Relaxed surfaces of BaReO3 (C2/m)

Miller indices refer to the conventional cell with roughly a = 13.2 Å, b = 6.0 Å, c = 4.4 Å, beta = 102.5°. A slab's termination, or an adsorbate's site, needn't be the most stable one. Unless it was free, the lattice is the bulk crystal's, which may come from another functional.

A (001) slab (6 Ba, 18 O and 6 Re atoms), relaxed in r2SCAN:
30
Lattice="6.0364 0 0 -3.0182 6.5863 0 0 0 28.7504" pbc="T T F"
O 0.912 6.548 7.996
O 1.244 1.073 8.896
Ba 3.106 5.24 8.868
Re 3.037 0.99 9.152
O 3.752 2.633 9.468
O 1.437 5.111 10.835
O -1.335 5.259 10.965
Re 0.117 6.388 11.098
Ba -0.044 2.766 11.221
O 1.827 0.974 12.219
O 4.285 0.897 12.25
Ba 3.086 5.638 13.157
Re 2.996 2.041 13.395
O 4.415 3.232 13.462
O 1.668 3.283 13.568
O 1.35 6.198 15.182
O -1.396 6.249 15.288
Re 3.041 0.854 15.355
Ba -0.068 3.843 15.593
O 4.21 1.921 16.531
O 1.751 1.998 16.5
Ba 0.044 0.129 17.529
Re 2.901 3.093 17.652
O -1.683 4.223 17.786
O 1.582 4.37 17.915
O 2.284 0.262 19.282
Re 2.999 1.905 19.598
O 4.792 1.822 19.855
Ba -0.087 4.242 19.882
O 2.106 2.933 20.754

A (001) slab (6 Ba, 18 O and 6 Re atoms), relaxed in r2SCAN:
30
Lattice="6.0364 0 0 -3.0182 6.5863 0 0 0 27.0929" pbc="T T F"
O -1.39 5.212 7.922
O 1.39 5.212 7.922
Re 0 6.237 8.251
Ba 0 2.816 8.511
O 1.813 0.9 9.215
O 4.224 0.9 9.215
Ba 3.018 5.613 10.176
Re 3.018 2.03 10.399
O 1.623 3.255 10.521
O 4.413 3.255 10.521
O -1.368 6.205 12.236
O 1.368 6.205 12.236
Re 3.018 0.853 12.352
Ba 0 3.828 12.662
O 1.805 1.93 13.546
O 4.231 1.93 13.546
Ba 0 0.032 14.431
Re 3.018 3.007 14.741
O -1.65 4.241 14.857
O 1.65 4.241 14.857
O 1.623 0.605 16.572
O 4.413 0.605 16.572
Re 3.018 1.83 16.694
Ba 0 4.833 16.917
O 1.813 2.96 17.878
O 4.224 2.96 17.878
Ba 0 1.044 18.582
Re 3.018 4.21 18.841
O -1.628 5.234 19.171
O 1.628 5.234 19.171

A (100) slab (4 Ba, 12 O and 4 Re atoms), relaxed in r2SCAN:
20
Lattice="4.4234 0 0 0 6.0364 0 0 0 26.2957" pbc="T T F"
O 2.609 1.602 8.006
O 2.609 4.434 8.006
Ba 0.448 0 8.059
Re 2.995 3.018 9.088
O 4.417 1.802 9.921
O 4.417 4.234 9.921
Re 1.388 3.018 10.72
O 1.803 1.649 11.881
O 1.803 4.387 11.881
Ba 3.963 0 11.993
Ba 1.898 3.018 14.302
O 4.057 1.369 14.415
O 4.057 4.667 14.415
Re 0.049 0 15.576
O 1.443 1.216 16.375
O 1.443 4.82 16.375
Re 2.866 0 17.208
Ba 0.989 3.018 18.237
O 3.251 1.416 18.29
O 3.251 4.62 18.29

A (11-1) slab (6 Ba, 18 O and 6 Re atoms), relaxed in r2SCAN:
30
Lattice="7.2449 0 0 3.392 6.6707 0 0 0 25.0221" pbc="T T F"
O 9.043 3.79 7.763
O 4.576 5.532 7.808
O 5.346 1.123 8.379
Re 3.076 4.82 8.53
Ba 2.58 1.168 8.785
Ba 6.472 3.578 9.085
Re 9.215 6.552 9.599
O 3.789 3.667 9.748
O 7.481 5.91 9.906
O 7.418 1.175 10.007
O 9.687 6.259 11.496
O 2.288 1.459 11.555
O 6.245 3.687 11.815
Re 0.606 0.822 11.932
Ba 3.506 3.812 12.37
Ba 7.248 6.136 12.652
Re 6.756 2.455 13.09
O 4.509 6.261 13.207
O 5.074 1.819 13.467
O 8.312 3.689 13.526
O 7.189 2.102 15.015
O 3.273 4.038 15.116
O 6.965 6.281 15.274
Re 8.784 3.396 15.423
Ba 4.282 6.37 15.937
Ba 4.782 2.109 16.237
Re 7.678 5.129 16.492
O 2.016 2.155 16.643
O 6.178 4.416 17.214
O 8.956 6.158 17.259

A (201) slab (8 Ba, 24 O and 8 Re atoms), relaxed in r2SCAN:
40
Lattice="6.0364 0 0 -3.0182 8.6981 0 0 0 28.8749" pbc="T T F"
O 3.734 2.892 8.215
O 0.841 8.54 8.212
O 1.17 1.296 8.433
Re 2.977 1.333 8.67
Ba -0.034 3.686 9.446
Ba 3.008 7.754 9.608
Re 3.065 1.329 10.932
O -1.647 5.557 10.905
O 1.638 5.586 10.92
O 1.792 2.934 11.229
O 4.257 2.91 11.239
O 4.439 0.161 11.352
O 1.626 0.253 11.376
Re 3 4.497 11.531
Ba -0.009 6.927 12.651
Ba 0.014 1.708 12.996
Re 3.015 4.463 13.844
O 1.653 3.338 14.312
O 4.376 3.344 14.309
O -1.805 5.963 14.437
O 1.805 5.957 14.438
O -1.653 8.582 14.563
O 1.66 8.577 14.566
Re 3.021 7.457 15.031
Ba 3.004 1.514 15.879
Ba 0.009 4.994 16.224
Re 3.036 7.424 17.344
O 1.392 2.969 17.499
O 4.616 3.061 17.523
O 1.226 0.288 17.646
O 4.797 0.313 17.636
Re -0.047 1.893 17.943
O -1.638 6.334 17.955
O 1.647 6.363 17.97
Ba 3.029 4.167 19.266
Ba 0.034 8.234 19.429
Re 0.041 1.89 20.205
O 1.849 1.927 20.442
O 5.32 0.331 20.66
O -0.841 3.381 20.663
